Relaxed structures from a DFT study of interstitial H in amorphous In-Ga-Zn oxide (In:Ga:Zn = 1:4:1)

They can include metastable forms and reference structures, such as a clean host or a free molecule. Learned potentials proposed many of the starting structures, and made any amorphous part.

A periodic cell (Ga48HIn12O102Zn12, charge +1), relaxed in HSE06:
175
Lattice="12.8856 0 0 0 12.8856 0 0 0 12.8856" pbc="T T T"
O 9.773 4.393 0.146
In 11.944 8.254 0.066
In 1.792 3.305 0.168
O 4.374 12.44 0.236
O 12.224 3.017 0.276
O 7.4 3.408 0.337
Ga 1.985 7.871 0.291
O 3.881 4.086 0.37
Ga 6.263 0.237 0.482
O 5.853 8.421 0.64
Ga 9.03 2.574 0.652
O 8.35 0.784 0.834
Ga 1.783 10.803 0.909
O 3.659 6.725 0.991
O 2.902 9.311 1
Ga 11.411 11.668 1.044
O 5.412 1.749 1.124
O 12.352 0.369 1.228
Ga 10.398 6.008 1.347
O 8.234 8.989 1.326
O 12.785 10.414 1.283
O 0.655 7.55 1.503
Ga 7.41 7.278 1.619
Zn 6.494 10.024 1.617
O 1.546 4.599 1.828
Ga 4.431 8.195 1.834
O 6.777 11.858 1.755
O 2.102 1.979 1.923
O 10.902 7.972 1.885
O 9.849 11.292 1.899
In 3.777 0.669 2.003
O 2.097 12.215 2.026
Ga 11.697 3.237 2.106
Zn 3.521 5.107 2.072
O 10.088 2.381 2.168
Ga 8.482 12.467 2.22
O 8.796 6.105 2.347
O 11.593 5.036 2.377
Ga 0.778 0.646 2.532
O 5.957 6.864 2.719
Zn 9.729 9.426 2.726
Zn 0.413 5.981 2.81
O 5.051 9.55 2.875
In 12.694 9.057 2.967
O 0.009 2.386 3.293
Ga 1.66 3.407 3.296
O 3.493 3.989 3.713
O 6.217 3.813 3.788
O 8.422 0.228 3.925
O 4.178 1.193 3.943
Zn 9.732 1.733 3.973
O 2.986 6.941 3.962
O 8.689 8.364 4
O 11.228 10.07 3.995
Ga 9.202 6.655 4.051
O 1.488 9.823 4.088
O 0.205 7.435 4.243
O 0.793 0.12 4.354
Ga 4.948 2.761 4.519
O 1.131 4.782 4.488
Ga 6.045 6.701 4.51
In 4.852 10.046 4.802
O 9.259 3.419 4.874
Ga 7.56 3.958 4.906
Ga 2.014 8.204 4.88
Ga 1.721 11.496 4.934
O 3.547 11.663 4.86
O 11.042 0.854 5.033
Ga 3.005 5.367 4.976
O 7.725 5.92 5.109
O 10.597 6.09 5.052
Ga 4.747 0.11 5.441
Ga 12.746 1.549 5.383
O 6.177 8.35 5.449
O 6.1 11.603 5.441
Ga 7.826 12.18 5.394
O 6.078 1.439 5.64
O 4.822 5.89 5.681
Ga 12.062 7.178 5.723
Zn 8.041 8.96 5.714
Ga 10.752 10.355 5.708
O 8.882 10.682 5.679
O 1.466 2.504 5.943
O 11.885 3.327 5.879
Ga 10.435 4.407 5.941
O 3.579 8.894 5.969
O 4.231 3.335 6.238
Ga 0.593 4.244 6.3
O 11.221 8.652 6.476
O 1.211 8.005 6.63
O 7.062 3.858 6.703
O 2.312 5.151 6.744
O 1.351 11.207 6.734
In 10.476 0.449 6.942
O 12.497 5.839 6.886
O 8.357 0.247 6.983
O 3.741 0.65 7.039
Ga 2.921 2.307 7.018
Ga 5.371 4.597 7.041
Ga 8.095 6.011 7.074
O 11.199 11.424 7.116
Zn 6.986 1.967 7.214
In 5.094 7.802 7.175
O 8.626 7.786 7.201
O 12.531 0.969 7.374
O 9.528 4.96 7.489
In 2.333 9.611 7.564
Ga 1.856 6.631 7.694
O 6.358 6.184 7.763
Ga 10.295 8.188 7.973
O 4.021 10.873 8.043
Zn 0.06 11.903 8.041
O 0.112 3.832 8.301
O 3.425 7.436 8.327
O 10.25 2.026 8.423
O 6.284 9.102 8.512
Ga 3.312 12.493 8.48
Ga 12.06 2.325 8.573
O 5.234 4.164 8.848
Ga 12.135 5.452 8.752
Ga 8.058 12.704 8.774
O 2.732 2.466 8.93
O 9.529 9.484 9.039
O 11.013 6.922 9.053
O 6.377 12.118 9.068
O 7.374 1.597 9.187
O 0.907 6.282 9.245
Ga 5.424 10.583 9.159
O 1.654 12.706 9.192
Ga 7.888 8.68 9.376
O 2.139 9.471 9.607
Zn 9.592 5.824 9.825
O 8.014 6.916 9.79
O 12.485 10.898 9.81
In 9.146 2.787 9.947
Ga 4.063 3.308 9.937
In 6.325 5.659 9.916
Ga 1.529 1.455 10.002
O 9.325 12.315 9.966
O 11.035 4.462 10.218
Zn 3.353 8.095 10.197
O 4.152 12.881 10.178
Ga 5.912 0.765 10.317
O 12.618 1.696 10.28
In 10.562 10.7 10.441
O 8.159 4.475 10.519
Ga 1.675 5.582 10.708
O 3.289 4.716 10.771
O 4.974 7.085 10.813
O 4.767 9.962 10.807
Ga 1.023 10.28 10.771
O 5.163 2.354 11.085
O 7.608 9.31 11.145
H 4.487 10.628 11.441
O 6.902 0.061 11.671
O 2.194 1.557 11.743
O 0.657 4.521 11.714
O 2.507 6.945 11.655
Zn 5.903 8.546 11.654
Zn 8.892 0.073 11.842
O 9.765 1.928 11.773
Ga 3.179 12.821 11.795
Ga 11.629 4.552 12.022
O 5.942 5.015 11.986
O 0.74 8.934 12.015
O 10.363 9.229 11.969
O 1.897 11.462 12.006
In 11.776 1.203 12.159
Ga 4.202 5.826 12.153
O 10.86 12.153 12.183
Ga 7.996 4.944 12.366
Ga 8.712 8.607 12.432
O 11.322 6.305 12.599
Ga 5.541 3.209 12.82
O 8.117 6.782 12.778

A periodic cell (Ga48HIn12O102Zn12, charge -1), relaxed in r2SCAN:
175
Lattice="12.8856 0 0 0 12.8856 0 0 0 12.8856" pbc="T T T"
In 11.946 8.239 0.027
In 1.695 3.347 0.123
O 9.671 4.405 0.14
O 12.16 3.082 0.225
Ga 2.001 7.804 0.216
O 7.295 3.458 0.254
O 4.514 12.11 0.301
Ga 6.275 0.065 0.42
O 4.054 4.059 0.545
Ga 8.973 2.59 0.565
O 5.788 8.427 0.581
O 8.328 0.786 0.739
Ga 1.807 10.766 0.856
Ga 11.413 11.65 0.939
O 3.588 6.669 1.043
O 2.881 9.246 0.968
O 5.408 1.56 1.1
O 12.785 10.356 1.123
O 12.335 0.359 1.162
Ga 10.303 6.044 1.324
O 0.639 7.485 1.413
O 8.187 9.002 1.419
Ga 7.391 7.277 1.656
Zn 6.444 10.007 1.663
O 6.875 11.8 1.749
O 1.574 4.561 1.821
Ga 4.396 8.171 1.817
In 3.728 0.571 1.911
O 10.881 7.993 1.882
O 9.887 11.294 1.862
O 2.088 1.936 1.977
O 2.048 12.155 2.001
O 10.018 2.382 2.121
Ga 11.626 3.25 2.068
Zn 3.522 5.105 2.209
Ga 8.541 12.504 2.163
O 11.563 5.063 2.285
O 8.75 6.092 2.386
Ga 0.734 0.648 2.483
O 5.913 6.881 2.723
Zn 0.408 5.932 2.768
Zn 9.72 9.466 2.769
O 4.971 9.558 2.845
In 12.668 9.026 2.898
O 12.811 2.376 3.231
Ga 1.636 3.335 3.298
O 6.219 3.75 3.776
O 3.473 3.905 3.755
O 8.396 0.277 3.862
O 4.205 1.129 3.877
O 2.976 6.835 3.887
Zn 9.725 1.752 3.963
O 8.713 8.368 4.024
O 1.499 9.767 3.956
O 11.269 10.113 3.965
Ga 9.193 6.65 4.088
O 0.203 7.394 4.167
O 0.721 0.09 4.292
O 1.091 4.75 4.441
Ga 4.95 2.696 4.527
Ga 6.013 6.707 4.545
O 9.239 3.432 4.846
Ga 2.011 8.139 4.789
In 4.827 10.012 4.799
Ga 1.663 11.452 4.824
O 3.492 11.623 4.834
Ga 7.518 3.926 4.958
Ga 3.02 5.3 4.996
O 10.621 6.076 5.036
O 10.957 0.805 5.063
O 7.707 5.908 5.112
Ga 7.796 12.214 5.328
Ga 4.705 0.077 5.408
Ga 12.683 1.48 5.396
O 6.177 8.365 5.422
O 6.08 11.578 5.381
O 6.087 1.376 5.632
O 8.902 10.716 5.55
O 4.801 5.836 5.65
Ga 12.121 7.166 5.708
Zn 8.032 9.014 5.723
Ga 10.779 10.388 5.688
O 11.853 3.283 5.821
O 1.44 2.456 5.886
Ga 10.425 4.392 5.932
O 3.502 8.828 5.874
Ga 0.556 4.19 6.25
O 4.24 3.305 6.258
O 11.293 8.67 6.427
O 1.18 7.919 6.554
O 1.151 11.107 6.574
O 7.008 3.792 6.735
O 2.265 5.045 6.717
O 12.479 5.787 6.864
O 8.274 0.118 7.014
In 10.375 0.432 7.015
O 3.682 0.665 6.961
Ga 2.88 2.329 7.027
Ga 5.356 4.625 7.058
Ga 8.146 6.064 7.06
O 8.735 7.813 7.119
O 11.144 11.402 7.165
O 12.505 0.92 7.326
Zn 6.904 1.849 7.284
In 5.148 8.044 7.336
In 2.29 9.641 7.425
O 9.517 4.93 7.475
O 6.416 6.216 7.715
Ga 1.836 6.557 7.651
Ga 10.387 8.169 7.931
O 3.946 10.945 7.886
Zn 0.072 11.912 8.013
O 0.109 3.779 8.264
O 3.417 7.192 8.303
O 10.283 2.051 8.411
O 7.306 10.208 8.468
Ga 3.385 12.575 8.482
Ga 12.114 2.246 8.585
Ga 7.899 12.011 8.601
Ga 12.121 5.373 8.745
O 5.054 4.387 8.886
Ga 5.451 10.534 8.881
O 6.109 12.394 8.852
O 2.741 2.433 8.951
O 11.056 6.879 9.019
O 1.665 12.682 9.1
O 7.262 1.858 9.192
O 0.899 6.228 9.231
O 9.845 9.407 9.154
Ga 8.114 8.924 9.534
O 2.126 9.412 9.463
H 5.524 8.166 9.566
In 9.036 2.849 9.825
In 6.381 5.792 9.838
O 8.074 7.122 9.768
O 12.55 10.919 9.819
Zn 9.624 5.963 9.94
O 9.207 12.241 9.851
Ga 4.023 3.339 9.956
Zn 3.343 8.085 10.039
O 4.048 0.179 10.212
Ga 5.936 0.882 10.198
Ga 1.663 1.296 10.17
O 12.669 1.585 10.234
O 11.023 4.477 10.216
O 5.287 7.648 10.381
O 8.161 4.63 10.495
In 10.627 10.796 10.475
Ga 1.69 5.649 10.724
Ga 1.051 10.161 10.707
O 4.775 10.349 10.682
O 3.143 4.546 11.018
O 5.194 2.457 11.09
O 7.683 9.491 11.28
Ga 3.84 11.742 11.525
O 6.844 0.047 11.569
O 2.794 6.955 11.581
Zn 8.823 0.147 11.658
O 9.714 1.973 11.681
Zn 5.808 9.097 11.718
O 0.762 8.705 11.842
O 1.992 1.679 11.898
O 0.577 4.873 11.889
O 5.906 5.391 11.864
O 2.058 11.233 11.915
Ga 11.566 4.631 12.016
In 11.787 1.261 12.095
O 10.379 9.349 12.08
O 10.831 12.222 12.115
Ga 7.912 5.027 12.34
Ga 4.152 5.649 12.349
O 11.095 6.383 12.514
Ga 8.735 8.678 12.536
O 8.163 6.836 12.835
Ga 5.503 3.024 12.877

A periodic cell (Ga48HIn12O102Zn12, charge -1), relaxed in HSE06:
175
Lattice="12.8856 0 0 0 12.8856 0 0 0 12.8856" pbc="T T T"
In 11.948 8.235 0.046
In 1.671 3.34 0.126
O 9.666 4.406 0.135
O 12.151 3.08 0.211
O 7.292 3.462 0.237
Ga 2.001 7.814 0.222
O 4.502 12.122 0.303
Ga 6.262 0.06 0.428
O 4.072 4.071 0.521
Ga 8.962 2.597 0.572
O 5.794 8.451 0.579
O 8.326 0.794 0.751
Ga 1.804 10.773 0.857
Ga 11.417 11.658 0.95
O 3.607 6.675 1.038
O 2.878 9.252 0.976
O 5.397 1.558 1.091
O 12.789 10.37 1.143
O 12.338 0.366 1.156
Ga 10.312 6.018 1.327
O 0.649 7.495 1.422
O 8.196 8.992 1.416
Ga 7.417 7.27 1.668
Zn 6.458 9.999 1.686
O 6.886 11.796 1.737
O 1.582 4.559 1.806
Ga 4.403 8.185 1.796
In 3.719 0.582 1.907
O 10.9 8.003 1.891
O 9.892 11.311 1.871
O 2.085 1.936 1.971
O 2.048 12.169 1.991
O 10.016 2.392 2.12
Ga 11.627 3.245 2.058
Zn 3.535 5.088 2.185
Ga 8.538 12.51 2.167
O 11.57 5.052 2.291
O 8.775 6.096 2.394
Ga 0.731 0.652 2.488
O 5.939 6.884 2.722
Zn 0.411 5.937 2.773
Zn 9.732 9.464 2.768
In 12.669 9.031 2.909
O 4.979 9.539 2.86
O 12.817 2.38 3.214
Ga 1.635 3.341 3.282
O 3.469 3.902 3.744
O 6.231 3.714 3.771
O 8.4 0.271 3.87
O 4.208 1.123 3.868
O 2.96 6.842 3.907
Zn 9.713 1.764 3.969
O 8.71 8.364 4.018
O 1.484 9.775 3.975
O 11.272 10.112 3.972
Ga 9.198 6.653 4.095
O 0.198 7.404 4.176
O 0.713 0.095 4.299
O 1.094 4.739 4.432
Ga 4.95 2.686 4.526
Ga 6.009 6.72 4.542
Ga 2.007 8.149 4.802
In 4.814 10.018 4.797
Ga 1.654 11.459 4.84
O 3.483 11.623 4.842
O 9.23 3.446 4.856
Ga 7.511 3.937 4.959
Ga 3.018 5.297 4.982
O 10.951 0.834 5.084
O 7.703 5.915 5.108
O 10.617 6.084 5.052
Ga 7.789 12.212 5.334
Ga 4.696 0.074 5.406
Ga 12.677 1.486 5.42
O 6.162 8.367 5.426
O 6.073 11.575 5.364
O 8.897 10.717 5.544
O 6.075 1.361 5.633
O 4.809 5.808 5.615
Ga 12.122 7.17 5.714
Zn 8.022 9.017 5.71
Ga 10.77 10.389 5.687
O 11.847 3.302 5.824
O 1.425 2.454 5.911
Ga 10.414 4.402 5.939
O 3.5 8.848 5.881
O 4.235 3.298 6.249
Ga 0.555 4.194 6.245
O 11.293 8.674 6.426
O 1.19 7.932 6.562
O 1.158 11.113 6.592
O 6.993 3.783 6.724
O 2.264 5.053 6.7
O 12.503 5.798 6.864
O 8.278 0.099 7.025
In 10.369 0.438 7.02
O 3.677 0.665 6.966
Ga 2.88 2.328 7.028
Ga 5.35 4.625 7.041
Ga 8.126 6.095 7.049
O 8.738 7.829 7.112
O 11.138 11.417 7.15
O 12.48 0.932 7.348
Zn 6.894 1.845 7.279
In 5.149 8.073 7.345
In 2.294 9.648 7.432
O 9.488 4.954 7.469
Ga 1.843 6.559 7.639
O 6.398 6.223 7.695
Ga 10.39 8.174 7.927
O 3.93 10.951 7.917
Zn 0.065 11.919 8.021
O 0.098 3.778 8.259
O 3.424 7.19 8.287
O 10.264 2.045 8.437
O 7.306 10.198 8.49
Ga 3.374 12.583 8.49
Ga 12.093 2.26 8.607
Ga 7.9 11.994 8.614
Ga 12.153 5.384 8.751
O 2.752 2.442 8.95
O 5.074 4.374 8.871
Ga 5.446 10.532 8.89
O 6.115 12.378 8.865
O 11.061 6.871 8.989
O 1.66 12.711 9.108
O 7.242 1.837 9.192
O 0.925 6.222 9.231
O 9.852 9.393 9.166
Ga 8.121 8.899 9.526
O 2.106 9.399 9.46
H 5.52 8.158 9.573
O 8.069 7.092 9.722
In 8.991 2.797 9.844
In 6.378 5.784 9.816
Zn 9.609 5.892 9.816
O 12.543 10.922 9.839
O 9.2 12.212 9.874
Ga 4.036 3.345 9.952
Zn 3.337 8.073 10.024
O 4.056 0.165 10.215
Ga 5.927 0.862 10.207
Ga 1.654 1.326 10.166
O 11.056 4.491 10.209
O 12.662 1.603 10.256
O 5.284 7.637 10.375
O 8.162 4.604 10.477
In 10.626 10.78 10.489
Ga 1.707 5.65 10.729
Ga 1.047 10.153 10.711
O 4.779 10.346 10.689
O 3.187 4.59 10.985
O 5.199 2.454 11.082
O 7.698 9.447 11.272
Ga 3.841 11.733 11.528
O 6.838 0.048 11.585
O 2.785 6.966 11.591
Zn 8.817 0.127 11.681
O 9.7 1.964 11.686
Zn 5.821 9.081 11.704
O 5.923 5.408 11.841
O 2.039 1.731 11.87
O 0.596 4.852 11.874
O 0.751 8.716 11.864
O 2.062 11.222 11.915
Ga 11.58 4.638 12.001
In 11.756 1.26 12.096
O 10.386 9.333 12.086
O 10.833 12.217 12.123
Ga 7.915 5.027 12.318
Ga 4.171 5.658 12.338
Ga 8.744 8.66 12.54
O 11.133 6.37 12.552
O 8.172 6.826 12.844
Ga 5.505 3.016 12.867

A periodic cell (Ga48HIn12O102Zn12, charge -1), relaxed in r2SCAN:
175
Lattice="12.8856 0 0 0 12.8856 0 0 0 12.8856" pbc="T T T"
In 11.899 8.265 0.046
In 1.759 3.305 0.137
O 9.756 4.404 0.147
Ga 1.962 7.82 0.248
O 12.216 3.099 0.28
O 7.41 3.362 0.291
O 3.907 4.049 0.321
O 4.586 12.156 0.341
Ga 6.357 0.153 0.506
Ga 9.079 2.562 0.62
O 5.809 8.434 0.628
O 8.413 0.764 0.833
O 3.67 6.684 0.948
Ga 1.805 10.77 0.941
O 2.882 9.245 1.008
Ga 11.446 11.697 0.999
O 5.43 1.658 1.086
O 12.381 0.389 1.247
O 12.8 10.406 1.232
Ga 10.359 5.988 1.322
O 8.216 9.012 1.283
O 0.63 7.52 1.468
Ga 7.384 7.306 1.58
Zn 6.446 10.046 1.594
O 1.563 4.591 1.779
O 6.878 11.835 1.844
O 10.884 8.002 1.886
Ga 4.397 8.155 1.868
O 9.906 11.296 1.884
In 3.814 0.607 1.957
O 2.158 1.963 1.992
Zn 3.551 5.058 2.004
O 2.131 12.184 2.041
Ga 11.69 3.261 2.109
O 10.071 2.422 2.193
O 8.762 6.121 2.321
Ga 8.567 12.487 2.262
O 11.571 5.064 2.379
Ga 0.821 0.654 2.524
O 5.925 6.882 2.685
Zn 9.699 9.454 2.702
Zn 0.411 5.981 2.774
In 12.661 9.059 2.936
O 5.017 9.566 2.859
O 0.006 2.396 3.277
Ga 1.682 3.398 3.268
O 6.228 3.756 3.734
O 3.511 4.031 3.687
O 2.96 7.024 3.819
O 8.437 0.286 3.948
O 4.287 1.198 3.923
Zn 9.711 1.821 4.015
Ga 9.176 6.687 4.023
O 8.639 8.398 3.954
O 1.477 9.862 4.023
O 11.214 10.077 3.998
O 0.2 7.452 4.218
O 0.806 0.132 4.336
O 1.096 4.812 4.372
Ga 6.036 6.771 4.484
Ga 4.936 2.802 4.568
Ga 2.004 8.25 4.833
In 4.867 10.106 4.788
O 9.229 3.486 4.924
Ga 7.506 3.982 4.918
Ga 3.003 5.46 4.866
Ga 1.734 11.513 4.91
O 3.558 11.719 4.862
O 11.041 0.857 4.973
O 7.693 5.97 5.049
O 10.575 6.145 5.02
Ga 12.743 1.569 5.325
O 6.188 8.42 5.437
O 6.115 11.672 5.435
Ga 7.855 12.215 5.418
Ga 4.779 0.175 5.474
O 4.779 6.002 5.612
O 8.889 10.681 5.646
Ga 12.068 7.225 5.715
Zn 8.07 8.957 5.718
Ga 10.761 10.379 5.718
O 6.064 1.553 5.829
O 11.86 3.345 5.822
O 1.47 2.551 5.871
O 3.548 8.922 5.892
Ga 10.444 4.486 5.971
O 4.157 3.379 6.243
Ga 0.562 4.29 6.202
O 11.195 8.672 6.48
O 2.191 5.269 6.564
O 1.171 8.011 6.589
O 6.935 4.106 6.679
O 1.32 11.195 6.692
O 12.345 5.803 6.831
In 10.492 0.48 6.911
O 8.415 0.22 6.973
O 3.7 0.667 7.038
Ga 2.868 2.322 7.036
Ga 7.976 5.923 7.04
O 11.217 11.44 7.131
Ga 5.088 4.749 7.205
O 8.593 7.722 7.167
In 5.092 7.854 7.155
O 12.583 0.978 7.271
Zn 6.655 2.314 7.499
O 9.489 4.984 7.523
In 2.337 9.634 7.553
Ga 1.945 6.681 7.655
O 6.311 6.269 7.855
Ga 10.248 8.145 7.953
O 4.056 10.89 7.988
Zn 0.084 11.935 8.032
H 3.932 5.364 8.109
O 0.183 3.86 8.232
O 10.304 2.098 8.335
O 3.379 7.686 8.29
Ga 12.138 2.338 8.481
O 6.285 9.141 8.496
Ga 3.341 12.499 8.492
Ga 12.176 5.461 8.723
Ga 8.068 12.745 8.735
O 5.606 3.751 8.864
O 2.757 2.413 8.989
O 9.5 9.48 9
O 11.046 6.935 9.052
O 6.391 12.14 9.058
O 7.429 1.609 9.24
O 0.963 6.298 9.172
Ga 5.417 10.602 9.185
O 1.665 12.663 9.171
Ga 7.858 8.679 9.375
O 2.159 9.545 9.616
Zn 9.595 5.788 9.708
O 8.056 6.936 9.844
O 12.488 10.891 9.794
Ga 4.166 3.272 9.891
In 6.37 5.635 9.909
O 9.356 12.361 9.932
In 9.254 2.769 9.952
Ga 1.574 1.345 10.124
O 12.601 1.6 10.113
O 11.077 4.458 10.181
Zn 3.401 8.196 10.212
O 4.171 12.835 10.208
Ga 5.947 0.746 10.353
In 10.549 10.715 10.394
O 8.218 4.466 10.504
Ga 1.757 5.571 10.62
O 3.404 4.736 10.671
O 5.017 7.146 10.794
Ga 0.991 10.244 10.78
O 4.678 10.155 10.849
O 5.132 2.282 11.139
O 7.555 9.364 11.123
O 2.552 6.948 11.596
Ga 3.827 11.645 11.648
O 6.979 0.025 11.677
O 0.677 4.61 11.664
Zn 5.789 8.73 11.654
Zn 9 0.105 11.826
O 9.885 1.933 11.788
O 1.614 1.549 11.936
O 0.701 8.835 11.948
O 10.322 9.245 11.934
Ga 11.656 4.584 11.989
O 5.97 5.009 11.952
O 2.026 11.289 12.012
In 12.057 1.226 12.119
Ga 4.249 5.855 12.11
O 10.959 12.181 12.137
Ga 8.001 4.933 12.343
Ga 8.664 8.607 12.378
O 11.284 6.316 12.582
Ga 5.551 3.146 12.809
O 8.102 6.784 12.757

A periodic cell (Ga48HIn12O102Zn12, charge -1), relaxed in HSE06:
175
Lattice="12.8856 0 0 0 12.8856 0 0 0 12.8856" pbc="T T T"
In 11.897 8.25 0.05
In 1.766 3.31 0.135
O 9.744 4.405 0.149
Ga 1.96 7.831 0.25
O 12.205 3.097 0.265
O 7.404 3.367 0.285
O 3.911 4.053 0.311
O 4.58 12.166 0.339
Ga 6.35 0.153 0.506
Ga 9.071 2.567 0.621
O 5.82 8.448 0.626
O 8.413 0.771 0.837
O 3.684 6.69 0.944
Ga 1.809 10.78 0.941
O 2.88 9.25 1.01
Ga 11.457 11.705 1.004
O 5.422 1.657 1.072
O 12.393 0.395 1.243
O 12.813 10.422 1.249
Ga 10.358 5.964 1.317
O 8.223 9.004 1.284
O 0.636 7.527 1.47
Ga 7.395 7.304 1.582
Zn 6.46 10.041 1.617
O 1.568 4.588 1.769
Ga 4.407 8.17 1.843
O 6.89 11.836 1.828
O 10.902 8.014 1.882
O 9.918 11.31 1.891
In 3.813 0.622 1.951
O 2.163 1.967 1.99
Zn 3.553 5.057 1.996
O 2.14 12.199 2.031
Ga 11.694 3.253 2.096
O 10.073 2.426 2.187
O 8.777 6.13 2.32
Ga 8.57 12.49 2.257
O 11.578 5.055 2.366
Ga 0.827 0.659 2.525
O 5.943 6.89 2.685
Zn 9.718 9.45 2.701
Zn 0.41 5.984 2.777
In 12.669 9.064 2.937
O 5.023 9.553 2.87
O 0.014 2.398 3.264
Ga 1.681 3.405 3.256
O 6.227 3.737 3.742
O 3.505 4.032 3.687
O 2.943 7.02 3.844
O 4.298 1.19 3.916
O 8.444 0.269 3.95
Zn 9.705 1.821 4.01
Ga 9.173 6.685 4.024
O 8.649 8.394 3.953
O 1.473 9.865 4.037
O 11.226 10.072 4
O 0.191 7.464 4.222
O 0.806 0.136 4.338
O 1.096 4.804 4.371
Ga 6.031 6.781 4.482
Ga 4.933 2.793 4.571
Ga 2 8.256 4.844
In 4.858 10.11 4.786
O 9.213 3.485 4.921
Ga 7.496 3.991 4.921
Ga 2.996 5.455 4.867
Ga 1.732 11.516 4.921
O 3.555 11.718 4.873
O 11.039 0.879 4.989
O 7.687 5.973 5.046
O 10.569 6.137 5.017
Ga 12.743 1.572 5.337
O 6.18 8.422 5.438
O 6.115 11.67 5.42
Ga 7.857 12.203 5.42
Ga 4.779 0.173 5.474
O 4.78 6.002 5.604
O 8.892 10.673 5.64
Ga 12.055 7.219 5.706
Zn 8.066 8.951 5.711
Ga 10.759 10.371 5.715
O 6.054 1.547 5.838
O 11.856 3.356 5.814
O 1.458 2.549 5.897
O 3.558 8.934 5.898
Ga 10.431 4.479 5.96
O 4.156 3.374 6.243
Ga 0.556 4.292 6.202
O 11.188 8.663 6.477
O 2.187 5.271 6.56
O 1.189 8.02 6.595
O 6.926 4.113 6.677
O 1.33 11.191 6.701
O 12.363 5.816 6.829
In 10.493 0.476 6.912
O 8.429 0.186 6.983
O 3.696 0.669 7.042
Ga 2.869 2.322 7.041
Ga 7.969 5.932 7.036
O 11.221 11.445 7.11
Ga 5.083 4.758 7.194
O 8.594 7.723 7.165
In 5.094 7.855 7.153
O 12.563 0.982 7.283
Zn 6.642 2.327 7.501
O 9.479 4.986 7.504
In 2.347 9.635 7.555
Ga 1.947 6.681 7.651
O 6.306 6.274 7.848
Ga 10.246 8.141 7.951
O 4.048 10.895 8.011
Zn 0.084 11.932 8.031
H 3.924 5.363 8.104
O 0.155 3.857 8.225
O 3.386 7.684 8.281
O 10.293 2.078 8.361
Ga 12.123 2.336 8.495
O 6.286 9.14 8.502
Ga 3.34 12.506 8.499
Ga 12.182 5.465 8.717
Ga 8.067 12.74 8.744
O 5.602 3.77 8.866
O 2.76 2.419 8.992
O 11.043 6.925 9.038
O 9.507 9.462 9.014
O 6.394 12.136 9.071
O 7.425 1.603 9.238
O 0.973 6.284 9.17
Ga 5.418 10.603 9.188
O 1.668 12.68 9.174
Ga 7.86 8.668 9.375
O 2.14 9.526 9.607
Zn 9.596 5.774 9.693
O 8.049 6.921 9.823
O 12.482 10.889 9.809
Ga 4.165 3.286 9.889
In 6.367 5.637 9.901
O 9.338 12.327 9.947
In 9.238 2.758 9.961
Ga 1.572 1.357 10.126
O 12.602 1.61 10.126
O 11.086 4.464 10.183
Zn 3.395 8.186 10.203
O 4.176 12.832 10.212
Ga 5.945 0.744 10.358
In 10.55 10.704 10.403
O 8.222 4.458 10.499
Ga 1.757 5.578 10.63
O 3.401 4.745 10.671
O 5.015 7.14 10.794
Ga 0.989 10.233 10.78
O 4.679 10.156 10.848
O 5.133 2.288 11.126
O 7.562 9.34 11.123
O 2.548 6.954 11.603
Zn 5.79 8.727 11.648
Ga 3.83 11.643 11.648
O 6.975 0.037 11.682
O 0.686 4.614 11.675
Zn 9.002 0.104 11.833
O 9.875 1.935 11.785
O 1.618 1.572 11.932
O 5.971 5.007 11.934
O 10.325 9.238 11.938
Ga 11.668 4.586 11.981
O 0.689 8.841 11.962
O 2.034 11.275 12.007
In 12.053 1.228 12.121
Ga 4.253 5.855 12.105
O 10.969 12.188 12.145
Ga 7.997 4.931 12.334
Ga 8.668 8.602 12.384
O 11.287 6.308 12.59
Ga 5.55 3.145 12.797
O 8.101 6.78 12.759
